Relaxed structures from a DFT study of the Al vacancy at the threading edge (a-type) dislocation in AlN (P63mc)

They can include metastable forms and reference structures, such as a clean host or a free molecule. Learned potentials proposed many of the starting structures, and made any amorphous part.

The defect in the perfect supercell (Al335N336, charge -1, net moment 2 μB), relaxed in r2SCAN:
671
Lattice="17.088 -18.8346 0 20.1949 18.8346 0 0 0 9.9566" pbc="T T T"
N 15.52 -14.343 1.882
N 18.656 -14.343 1.882
N 21.76 -14.345 1.88
N 10.868 -11.656 1.883
N 13.974 -11.655 1.881
N 17.088 -11.661 1.879
N 20.202 -11.655 1.881
N 23.308 -11.656 1.883
N 9.318 -8.968 1.884
N 12.425 -8.967 1.884
N 15.534 -8.97 1.883
N 18.642 -8.97 1.884
N 21.751 -8.967 1.884
N 24.858 -8.967 1.885
N 7.767 -6.278 1.884
N 10.874 -6.278 1.884
N 13.981 -6.279 1.885
N 17.088 -6.28 1.885
N 20.195 -6.279 1.885
N 23.302 -6.278 1.885
N 26.409 -6.278 1.885
N 29.515 -6.279 1.884
N 6.215 -3.589 1.882
N 9.322 -3.588 1.884
N 12.429 -3.589 1.885
N 15.535 -3.589 1.885
N 18.641 -3.589 1.886
N 21.748 -3.589 1.886
N 24.854 -3.588 1.885
N 27.96 -3.588 1.884
N 31.067 -3.589 1.882
N 1.559 -0.914 1.876
N 4.665 -0.898 1.877
N 7.772 -0.897 1.883
N 10.878 -0.898 1.885
N 13.983 -0.898 1.886
N 17.088 -0.898 1.886
N 20.194 -0.898 1.886
N 23.3 -0.898 1.886
N 26.405 -0.897 1.885
N 29.511 -0.897 1.883
N 32.617 -0.898 1.876
N 35.724 -0.914 1.876
N 3.134 1.801 1.879
N 6.231 1.798 1.883
N 9.33 1.795 1.884
N 12.433 1.794 1.885
N 15.537 1.793 1.886
N 18.641 1.793 1.886
N 21.746 1.793 1.886
N 24.85 1.794 1.885
N 27.952 1.795 1.884
N 31.051 1.798 1.883
N 34.148 1.801 1.878
N 7.777 4.488 1.883
N 10.88 4.486 1.885
N 13.984 4.484 1.886
N 17.089 4.484 1.886
N 20.194 4.484 1.886
N 23.298 4.484 1.885
N 26.403 4.485 1.885
N 29.506 4.488 1.883
N 32.611 4.489 1.88
N 9.326 7.177 1.885
N 12.431 7.175 1.885
N 15.536 7.174 1.885
N 18.641 7.174 1.885
N 21.747 7.174 1.885
N 24.852 7.175 1.885
N 27.957 7.177 1.884
N 10.876 9.867 1.885
N 13.981 9.864 1.885
N 17.088 9.864 1.885
N 20.194 9.863 1.884
N 23.301 9.864 1.884
N 26.407 9.865 1.884
N 15.533 12.552 1.884
N 18.641 12.552 1.882
N 21.748 12.552 1.882
N 24.856 12.553 1.883
N 17.084 15.237 1.881
N 20.195 15.241 1.878
N 23.305 15.237 1.881
N 17.088 -17.035 2.08
Al 1.583 0.882 2.423
Al 35.7 0.883 2.423
Al 13.971 -15.253 2.468
Al 20.205 -15.253 2.468
Al 17.088 -15.217 2.456
Al 12.423 -12.558 2.471
Al 15.529 -12.554 2.468
Al 18.646 -12.554 2.469
Al 21.753 -12.558 2.471
Al 10.872 -9.866 2.473
Al 13.978 -9.867 2.473
Al 17.088 -9.871 2.471
Al 20.197 -9.867 2.473
Al 23.304 -9.866 2.474
Al 26.411 -9.865 2.474
Al 9.319 -7.174 2.474
Al 12.426 -7.176 2.474
Al 15.534 -7.179 2.474
Al 18.641 -7.179 2.474
Al 21.749 -7.176 2.474
Al 24.857 -7.175 2.474
Al 27.964 -7.174 2.474
Al 4.659 -4.484 2.472
Al 7.765 -4.483 2.472
Al 10.873 -4.485 2.474
Al 13.981 -4.487 2.474
Al 17.088 -4.487 2.475
Al 20.195 -4.487 2.475
Al 23.302 -4.485 2.475
Al 26.41 -4.484 2.474
Al 29.518 -4.483 2.473
Al 3.107 -1.796 2.461
Al 6.211 -1.792 2.469
Al 9.32 -1.794 2.473
Al 12.428 -1.795 2.474
Al 15.535 -1.796 2.475
Al 18.641 -1.796 2.475
Al 21.748 -1.795 2.475
Al 24.855 -1.794 2.474
Al 27.963 -1.793 2.473
Al 31.072 -1.791 2.469
Al 34.176 -1.796 2.461
Al 4.67 0.897 2.464
Al 7.773 0.897 2.473
Al 10.877 0.896 2.474
Al 13.983 0.896 2.475
Al 17.088 0.895 2.475
Al 20.194 0.896 2.475
Al 23.3 0.896 2.475
Al 26.405 0.897 2.474
Al 29.51 0.897 2.473
Al 32.612 0.897 2.464
Al 6.219 3.587 2.471
Al 9.325 3.587 2.474
Al 12.43 3.587 2.475
Al 15.536 3.587 2.475
Al 18.641 3.587 2.475
Al 21.747 3.587 2.475
Al 24.853 3.588 2.474
Al 27.958 3.588 2.473
Al 31.063 3.588 2.471
Al 7.771 6.279 2.473
Al 10.877 6.278 2.474
Al 13.983 6.278 2.475
Al 17.088 6.278 2.475
Al 20.194 6.279 2.475
Al 23.3 6.279 2.474
Al 26.406 6.279 2.474
Al 29.512 6.279 2.473
Al 12.429 8.969 2.474
Al 15.535 8.97 2.474
Al 18.642 8.97 2.474
Al 21.747 8.97 2.474
Al 24.854 8.97 2.474
Al 27.96 8.97 2.474
Al 13.982 11.66 2.474
Al 17.089 11.661 2.473
Al 20.195 11.661 2.472
Al 23.3 11.661 2.472
Al 26.407 11.66 2.473
Al 15.535 14.35 2.472
Al 18.643 14.353 2.469
Al 21.747 14.353 2.469
Al 20.195 17.044 2.46
N 1.565 0.894 4.345
N 35.718 0.894 4.345
N 13.973 -15.242 4.362
N 17.088 -15.234 4.364
N 20.203 -15.242 4.363
N 12.423 -12.554 4.371
N 15.532 -12.551 4.366
N 18.644 -12.551 4.367
N 21.753 -12.553 4.371
N 10.872 -9.864 4.373
N 13.979 -9.864 4.372
N 17.088 -9.867 4.372
N 20.197 -9.864 4.373
N 23.305 -9.864 4.373
N 26.411 -9.865 4.374
N 9.32 -7.175 4.373
N 12.427 -7.175 4.374
N 15.534 -7.176 4.374
N 18.642 -7.176 4.374
N 21.749 -7.175 4.374
N 24.856 -7.174 4.374
N 27.962 -7.175 4.374
N 4.662 -4.486 4.371
N 7.768 -4.485 4.373
N 10.875 -4.485 4.374
N 13.982 -4.486 4.374
N 17.088 -4.486 4.375
N 20.195 -4.486 4.375
N 23.301 -4.485 4.375
N 26.408 -4.484 4.374
N 29.514 -4.485 4.373
N 3.112 -1.797 4.363
N 6.217 -1.794 4.37
N 9.323 -1.794 4.373
N 12.43 -1.795 4.374
N 15.536 -1.796 4.375
N 18.641 -1.796 4.375
N 21.747 -1.795 4.375
N 24.853 -1.795 4.374
N 27.959 -1.794 4.373
N 31.066 -1.794 4.37
N 34.17 -1.797 4.363
N 4.671 0.896 4.364
N 7.775 0.897 4.372
N 10.879 0.896 4.374
N 13.984 0.895 4.375
N 17.089 0.895 4.375
N 20.194 0.895 4.375
N 23.299 0.896 4.375
N 26.404 0.896 4.374
N 29.508 0.897 4.372
N 32.612 0.896 4.364
N 6.221 3.59 4.37
N 9.326 3.588 4.373
N 12.431 3.587 4.375
N 15.536 3.586 4.375
N 18.641 3.586 4.375
N 21.746 3.586 4.375
N 24.852 3.587 4.374
N 27.956 3.588 4.373
N 31.062 3.59 4.37
N 7.772 6.28 4.373
N 10.877 6.278 4.374
N 13.983 6.277 4.375
N 17.088 6.277 4.375
N 20.194 6.277 4.375
N 23.3 6.277 4.374
N 26.405 6.279 4.374
N 29.511 6.28 4.373
N 12.429 8.969 4.374
N 15.535 8.968 4.374
N 18.641 8.967 4.374
N 21.747 8.968 4.374
N 24.854 8.968 4.374
N 27.96 8.97 4.373
N 13.98 11.658 4.373
N 17.087 11.658 4.373
N 20.194 11.658 4.372
N 23.301 11.658 4.372
N 26.409 11.659 4.373
N 15.532 14.348 4.372
N 18.641 14.348 4.369
N 21.748 14.348 4.369
N 20.195 17.038 4.359
Al 17.088 -17.052 4.931
Al 15.529 -14.353 4.951
Al 18.647 -14.353 4.951
Al 21.75 -14.353 4.96
Al 10.872 -11.66 4.962
Al 13.979 -11.662 4.961
Al 17.088 -11.666 4.961
Al 20.196 -11.662 4.961
Al 23.304 -11.661 4.962
Al 9.319 -8.968 4.963
Al 12.426 -8.97 4.962
Al 15.534 -8.973 4.962
Al 18.641 -8.973 4.962
Al 21.749 -8.971 4.963
Al 24.857 -8.969 4.963
Al 7.765 -6.277 4.962
Al 10.873 -6.279 4.963
Al 13.981 -6.281 4.963
Al 17.088 -6.282 4.963
Al 20.195 -6.281 4.963
Al 23.302 -6.279 4.964
Al 26.41 -6.278 4.963
Al 29.517 -6.276 4.963
Al 6.211 -3.585 4.961
Al 9.319 -3.587 4.962
Al 12.427 -3.589 4.963
Al 15.534 -3.59 4.964
Al 18.641 -3.59 4.964
Al 21.748 -3.589 4.964
Al 24.856 -3.588 4.964
Al 27.964 -3.586 4.963
Al 31.071 -3.584 4.961
Al 1.552 -0.893 4.951
Al 4.656 -0.894 4.96
Al 7.765 -0.897 4.961
Al 10.874 -0.898 4.963
Al 13.981 -0.899 4.964
Al 17.088 -0.899 4.964
Al 20.194 -0.899 4.964
Al 23.301 -0.898 4.964
Al 26.409 -0.897 4.963
Al 29.517 -0.896 4.961
Al 32.626 -0.894 4.96
Al 35.73 -0.893 4.951
Al 3.106 1.791 4.951
Al 6.214 1.792 4.96
Al 9.322 1.793 4.963
Al 12.429 1.793 4.964
Al 15.535 1.793 4.964
Al 18.641 1.793 4.965
Al 21.747 1.793 4.964
Al 24.854 1.793 4.964
Al 27.96 1.794 4.963
Al 31.069 1.793 4.96
Al 34.177 1.791 4.951
Al 7.769 4.484 4.962
Al 10.876 4.484 4.963
Al 13.982 4.484 4.964
Al 17.088 4.484 4.964
Al 20.194 4.485 4.964
Al 23.3 4.485 4.964
Al 26.407 4.485 4.963
Al 29.513 4.484 4.962
Al 32.62 4.482 4.96
Al 9.323 7.175 4.963
Al 12.429 7.176 4.964
Al 15.535 7.176 4.964
Al 18.642 7.176 4.964
Al 21.747 7.176 4.964
Al 24.853 7.176 4.963
Al 27.96 7.176 4.963
Al 10.876 9.867 4.963
Al 13.982 9.867 4.963
Al 17.089 9.868 4.963
Al 20.194 9.868 4.963
Al 23.3 9.868 4.963
Al 26.407 9.867 4.963
Al 15.536 12.559 4.962
Al 18.642 12.561 4.961
Al 21.747 12.561 4.961
Al 24.854 12.559 4.962
Al 17.089 15.252 4.959
Al 20.195 15.255 4.958
Al 23.3 15.252 4.959
N 17.088 -17.048 6.833
N 15.527 -14.351 6.843
N 18.649 -14.351 6.843
N 1.552 -0.899 6.841
N 35.731 -0.899 6.84
N 3.114 1.801 6.839
N 34.168 1.802 6.839
N 21.757 -14.346 6.858
N 10.869 -11.657 6.861
N 13.979 -11.66 6.86
N 17.088 -11.664 6.861
N 20.197 -11.66 6.86
N 23.307 -11.657 6.861
N 9.319 -8.968 6.862
N 12.426 -8.969 6.862
N 15.535 -8.971 6.862
N 18.641 -8.971 6.862
N 21.75 -8.969 6.863
N 24.858 -8.968 6.863
N 7.767 -6.278 6.862
N 10.874 -6.278 6.863
N 13.982 -6.28 6.863
N 17.088 -6.28 6.863
N 20.195 -6.28 6.863
N 23.302 -6.278 6.863
N 26.409 -6.278 6.863
N 29.516 -6.278 6.863
N 6.215 -3.587 6.861
N 9.322 -3.588 6.862
N 12.429 -3.589 6.863
N 15.535 -3.589 6.864
N 18.641 -3.589 6.864
N 21.748 -3.589 6.864
N 24.854 -3.588 6.864
N 27.961 -3.588 6.862
N 31.068 -3.587 6.861
N 4.661 -0.895 6.859
N 7.77 -0.897 6.861
N 10.877 -0.898 6.863
N 13.983 -0.898 6.864
N 17.088 -0.898 6.864
N 20.194 -0.898 6.864
N 23.3 -0.898 6.864
N 26.406 -0.897 6.863
N 29.513 -0.897 6.861
N 32.622 -0.895 6.859
N 6.221 1.795 6.857
N 9.327 1.794 6.862
N 12.432 1.793 6.863
N 15.536 1.793 6.864
N 18.641 1.793 6.864
N 21.746 1.793 6.864
N 24.851 1.794 6.863
N 27.956 1.794 6.862
N 31.062 1.795 6.857
N 7.775 4.487 6.861
N 10.879 4.485 6.863
N 13.984 4.484 6.864
N 17.089 4.484 6.864
N 20.194 4.484 6.864
N 23.299 4.484 6.864
N 26.403 4.485 6.863
N 29.508 4.487 6.861
N 32.614 4.488 6.858
N 9.325 7.177 6.863
N 12.43 7.175 6.863
N 15.536 7.175 6.864
N 18.641 7.174 6.864
N 21.747 7.174 6.863
N 24.852 7.175 6.863
N 27.958 7.176 6.862
N 10.876 9.867 6.863
N 13.982 9.865 6.863
N 17.088 9.865 6.863
N 20.194 9.864 6.862
N 23.301 9.865 6.862
N 26.407 9.866 6.862
N 15.534 12.555 6.861
N 18.641 12.555 6.86
N 21.748 12.555 6.86
N 24.855 12.555 6.861
N 17.087 15.246 6.857
N 20.195 15.245 6.856
N 23.302 15.247 6.857
Al 13.979 -15.255 7.442
Al 17.088 -15.276 7.413
Al 20.197 -15.255 7.443
Al 12.425 -12.559 7.449
Al 15.533 -12.57 7.449
Al 18.642 -12.57 7.449
Al 21.751 -12.559 7.449
Al 13.98 -9.87 7.45
Al 4.656 -4.48 7.45
Al 6.217 3.585 7.448
Al 31.066 3.586 7.448
Al 15.538 14.355 7.45
Al 18.642 14.357 7.448
Al 21.747 14.356 7.448
Al 20.195 17.053 7.444
Al 10.872 -9.866 7.451
Al 17.088 -9.874 7.451
Al 20.195 -9.87 7.45
Al 23.303 -9.867 7.452
Al 26.411 -9.865 7.452
Al 9.319 -7.174 7.452
Al 12.426 -7.177 7.452
Al 15.534 -7.18 7.452
Al 18.641 -7.18 7.452
Al 21.749 -7.177 7.452
Al 24.857 -7.175 7.452
Al 27.964 -7.174 7.452
Al 7.764 -4.482 7.451
Al 10.872 -4.485 7.452
Al 13.981 -4.487 7.453
Al 17.088 -4.488 7.453
Al 20.195 -4.487 7.453
Al 23.302 -4.485 7.453
Al 26.41 -4.484 7.452
Al 29.519 -4.482 7.452
Al 3.095 -1.783 7.455
Al 6.208 -1.79 7.451
Al 9.319 -1.793 7.452
Al 12.427 -1.795 7.453
Al 15.534 -1.796 7.453
Al 18.641 -1.796 7.454
Al 21.748 -1.795 7.453
Al 24.856 -1.794 7.453
Al 27.964 -1.793 7.452
Al 31.075 -1.789 7.451
Al 34.187 -1.783 7.455
Al 1.545 0.905 7.493
Al 4.652 0.902 7.454
Al 7.767 0.898 7.45
Al 10.876 0.896 7.452
Al 13.982 0.896 7.453
Al 17.088 0.895 7.454
Al 20.194 0.896 7.454
Al 23.3 0.896 7.453
Al 26.407 0.897 7.452
Al 29.516 0.898 7.45
Al 32.631 0.902 7.454
Al 35.737 0.905 7.493
Al 9.323 3.587 7.451
Al 12.43 3.587 7.453
Al 15.535 3.587 7.453
Al 18.641 3.587 7.454
Al 21.747 3.587 7.453
Al 24.853 3.588 7.453
Al 27.959 3.588 7.451
Al 7.77 6.278 7.451
Al 10.876 6.278 7.452
Al 13.982 6.278 7.453
Al 17.088 6.279 7.453
Al 20.194 6.279 7.453
Al 23.3 6.279 7.453
Al 26.406 6.279 7.452
Al 29.513 6.278 7.451
Al 12.429 8.97 7.452
Al 15.536 8.97 7.452
Al 18.642 8.971 7.452
Al 21.747 8.971 7.452
Al 24.853 8.97 7.452
Al 27.96 8.97 7.452
Al 13.983 11.662 7.452
Al 17.089 11.663 7.451
Al 20.195 11.663 7.45
Al 23.3 11.663 7.451
Al 26.406 11.662 7.451
N 13.955 -15.24 9.342
N 20.221 -15.24 9.343
N 17.088 -15.027 9.275
N 12.418 -12.551 9.349
N 15.522 -12.55 9.349
N 18.654 -12.55 9.349
N 21.759 -12.551 9.349
N 13.978 -9.862 9.35
N 4.665 -4.493 9.349
N 3.118 -1.819 9.349
N 6.219 -1.795 9.349
N 31.063 -1.795 9.349
N 34.165 -1.82 9.349
N 1.716 0.827 9.31
N 35.566 0.826 9.31
N 4.707 0.904 9.349
N 7.787 0.897 9.349
N 29.496 0.897 9.349
N 32.576 0.904 9.348
N 6.231 3.593 9.348
N 31.051 3.593 9.348
N 15.529 14.341 9.349
N 18.641 14.342 9.348
N 21.748 14.342 9.348
N 20.195 17.033 9.341
N 10.871 -9.863 9.351
N 17.088 -9.87 9.351
N 20.199 -9.862 9.35
N 23.306 -9.863 9.351
N 26.412 -9.864 9.352
N 9.32 -7.174 9.352
N 12.427 -7.174 9.352
N 15.535 -7.177 9.352
N 18.641 -7.177 9.352
N 21.749 -7.174 9.352
N 24.856 -7.174 9.352
N 27.962 -7.175 9.352
N 7.769 -4.485 9.351
N 10.875 -4.485 9.352
N 13.982 -4.486 9.353
N 17.088 -4.486 9.353
N 20.195 -4.486 9.353
N 23.301 -4.485 9.353
N 26.408 -4.484 9.352
N 29.514 -4.485 9.351
N 9.325 -1.795 9.351
N 12.43 -1.795 9.352
N 15.536 -1.796 9.353
N 18.641 -1.796 9.353
N 21.747 -1.795 9.353
N 24.852 -1.795 9.353
N 27.958 -1.794 9.351
N 10.883 0.896 9.352
N 13.985 0.895 9.353
N 17.089 0.895 9.353
N 20.194 0.895 9.353
N 23.297 0.895 9.353
N 26.4 0.896 9.352
N 9.33 3.589 9.351
N 12.433 3.587 9.353
N 15.537 3.586 9.353
N 18.641 3.586 9.353
N 21.746 3.586 9.353
N 24.85 3.587 9.352
N 27.952 3.589 9.351
N 7.775 6.282 9.351
N 10.879 6.279 9.352
N 13.983 6.277 9.353
N 17.088 6.277 9.353
N 20.194 6.277 9.353
N 23.299 6.277 9.352
N 26.404 6.279 9.352
N 29.508 6.281 9.351
N 12.429 8.968 9.352
N 15.535 8.967 9.352
N 18.641 8.966 9.352
N 21.747 8.967 9.352
N 24.854 8.968 9.352
N 27.96 8.97 9.351
N 13.979 11.656 9.351
N 17.087 11.656 9.351
N 20.194 11.655 9.35
N 23.302 11.656 9.351
N 26.409 11.657 9.351
Al 15.491 -14.358 9.949
Al 18.684 -14.358 9.949
Al 21.762 -14.352 9.935
Al 10.869 -11.658 9.94
Al 13.972 -11.658 9.938
Al 17.088 -11.674 9.935
Al 20.204 -11.659 9.938
Al 23.307 -11.659 9.94
Al 9.318 -8.968 9.941
Al 12.425 -8.969 9.94
Al 15.535 -8.975 9.94
Al 18.641 -8.975 9.94
Al 21.75 -8.969 9.941
Al 24.858 -8.968 9.941
Al 7.765 -6.277 9.94
Al 10.873 -6.278 9.941
Al 13.981 -6.281 9.941
Al 17.088 -6.282 9.941
Al 20.195 -6.281 9.941
Al 23.303 -6.279 9.942
Al 26.41 -6.277 9.942
Al 29.518 -6.277 9.941
Al 6.21 -3.585 9.938
Al 9.319 -3.587 9.94
Al 12.427 -3.589 9.941
Al 15.534 -3.59 9.942
Al 18.641 -3.59 9.942
Al 21.748 -3.589 9.942
Al 24.856 -3.588 9.942
Al 27.964 -3.587 9.941
Al 31.072 -3.585 9.938
Al 1.548 -0.871 9.925
Al 4.651 -0.89 9.928
Al 7.766 -0.896 9.938
Al 10.875 -0.898 9.941
Al 13.982 -0.899 9.942
Al 17.088 -0.899 9.943
Al 20.194 -0.899 9.943
Al 23.301 -0.898 9.942
Al 26.408 -0.897 9.941
Al 29.517 -0.895 9.938
Al 32.632 -0.89 9.928
Al 35.735 -0.871 9.925
Al 3.112 1.784 9.928
Al 6.231 1.796 9.939
Al 9.329 1.794 9.941
Al 12.431 1.793 9.942
Al 15.536 1.793 9.943
Al 18.641 1.793 9.943
Al 21.747 1.793 9.943
Al 24.851 1.793 9.942
Al 27.954 1.794 9.941
Al 31.052 1.796 9.938
Al 34.171 1.784 9.928
Al 7.775 4.486 9.94
Al 10.878 4.485 9.942
Al 13.983 4.484 9.942
Al 17.089 4.484 9.943
Al 20.194 4.484 9.943
Al 23.299 4.485 9.942
Al 26.404 4.485 9.941
Al 29.508 4.487 9.94
Al 32.609 4.483 9.935
Al 9.325 7.176 9.941
Al 12.43 7.176 9.942
Al 15.536 7.176 9.942
Al 18.641 7.176 9.942
Al 21.747 7.176 9.942
Al 24.853 7.176 9.942
Al 27.958 7.177 9.941
Al 10.876 9.867 9.942
Al 13.982 9.866 9.941
Al 17.089 9.867 9.941
Al 20.194 9.867 9.941
Al 23.3 9.867 9.941
Al 26.407 9.867 9.941
Al 15.535 12.556 9.94
Al 18.642 12.558 9.939
Al 21.747 12.558 9.939
Al 24.855 12.556 9.94
Al 17.088 15.243 9.937
Al 23.301 15.244 9.937
Al 20.195 15.256 9.932
